Relaxed point defects in Sc5HfN4 (C2/m)

Each is one defect in a periodic cell, named by the atoms that it adds and removes. Nearby atoms may have rearranged, and its site needn't be the most stable one. Unless it was free, the lattice is the bulk crystal's, which may come from another functional.

One interstitial Cl atom (ClHf8N32Sc40), relaxed in r2SCAN with the lattice free:
81
Lattice="1.4999 -6.4237 -6.3093 -1.4999 -6.4237 6.3093 -13.9278 0 -0.004" pbc="T T T"
Sc -8.002 -6.417 -5.16
N 1.109 -8.018 -4.737
N -5.835 -6.413 -4.72
Sc -10.636 -8.018 -4.127
Sc -3.652 -6.411 -4.114
Sc -10.629 -4.805 -4.117
N -8.398 -8.018 -3.714
N -1.446 -6.409 -3.714
N -8.407 -4.81 -3.697
Hf -6.198 -8.018 -3.163
Hf 0.733 -6.401 -3.185
Hf -6.196 -4.808 -3.15
N -11.003 -9.628 -2.646
N -4.018 -8.018 -2.626
N -11.003 -6.407 -2.646
N -4.013 -4.806 -2.615
N -10.989 -3.201 -2.621
Sc -8.744 -9.655 -2.27
Sc -8.744 -6.38 -2.27
Sc -1.812 -8.018 -2.222
Sc -1.801 -4.804 -2.216
Sc -8.768 -3.196 -2.195
N -6.557 -9.627 -1.597
N 0.327 -8.018 -1.613
N -6.557 -6.408 -1.597
N 0.377 -4.804 -1.606
N -6.572 -3.202 -1.584
Sc -11.393 -11.23 -1.189
Sc -4.402 -9.629 -1.176
Sc -11.512 -8.018 -1.238
Sc -4.402 -6.406 -1.176
Sc -11.393 -4.805 -1.189
Sc -4.411 -3.198 -1.164
Sc -11.39 -1.594 -1.166
Cl -9.19 -8.018 -0.512
Sc -6.948 -11.234 0.001
Sc -0.016 -9.628 -0.008
Sc -6.82 -8.018 0.045
Sc -0.016 -6.407 -0.008
Sc -6.948 -4.801 0.001
Sc -0.003 -3.198 -0.015
Sc -6.954 -1.594 0
Sc -9.502 -3.194 1.15
Sc -2.55 -1.594 1.149
Sc -2.547 -11.224 1.152
Sc -9.498 -9.671 1.237
Sc -2.548 -8.018 1.159
Sc -9.498 -6.364 1.237
Sc -2.547 -4.811 1.152
N -0.383 -11.227 1.574
N -7.321 -9.627 1.604
N -0.383 -8.018 1.582
N -7.321 -6.408 1.604
N -0.383 -4.808 1.574
N -7.335 -3.198 1.589
Sc -5.147 -9.626 2.212
Sc -12.131 -8.018 2.208
Sc -5.147 -6.409 2.212
Sc -12.129 -4.806 2.192
Sc -5.152 -3.2 2.196
N -2.94 -9.622 2.606
N -9.899 -8.018 2.64
N -2.94 -6.413 2.606
N -9.907 -4.801 2.613
N -2.946 -3.202 2.596
Hf -0.751 -9.619 3.144
Hf -0.751 -6.416 3.144
Hf -0.767 -3.211 3.124
Hf -7.701 -8.018 3.173
Hf -7.696 -4.803 3.159
N -5.513 -8.018 3.707
N -12.489 -6.41 3.688
N -5.513 -4.806 3.694
Sc -3.3 -8.018 4.099
Sc -10.268 -6.415 4.114
Sc -3.301 -4.807 4.094
N -1.122 -8.018 4.71
N -8.072 -6.409 4.725
N -1.123 -4.807 4.703
Sc -5.911 -6.413 5.146
Sc -1.503 -6.413 6.294
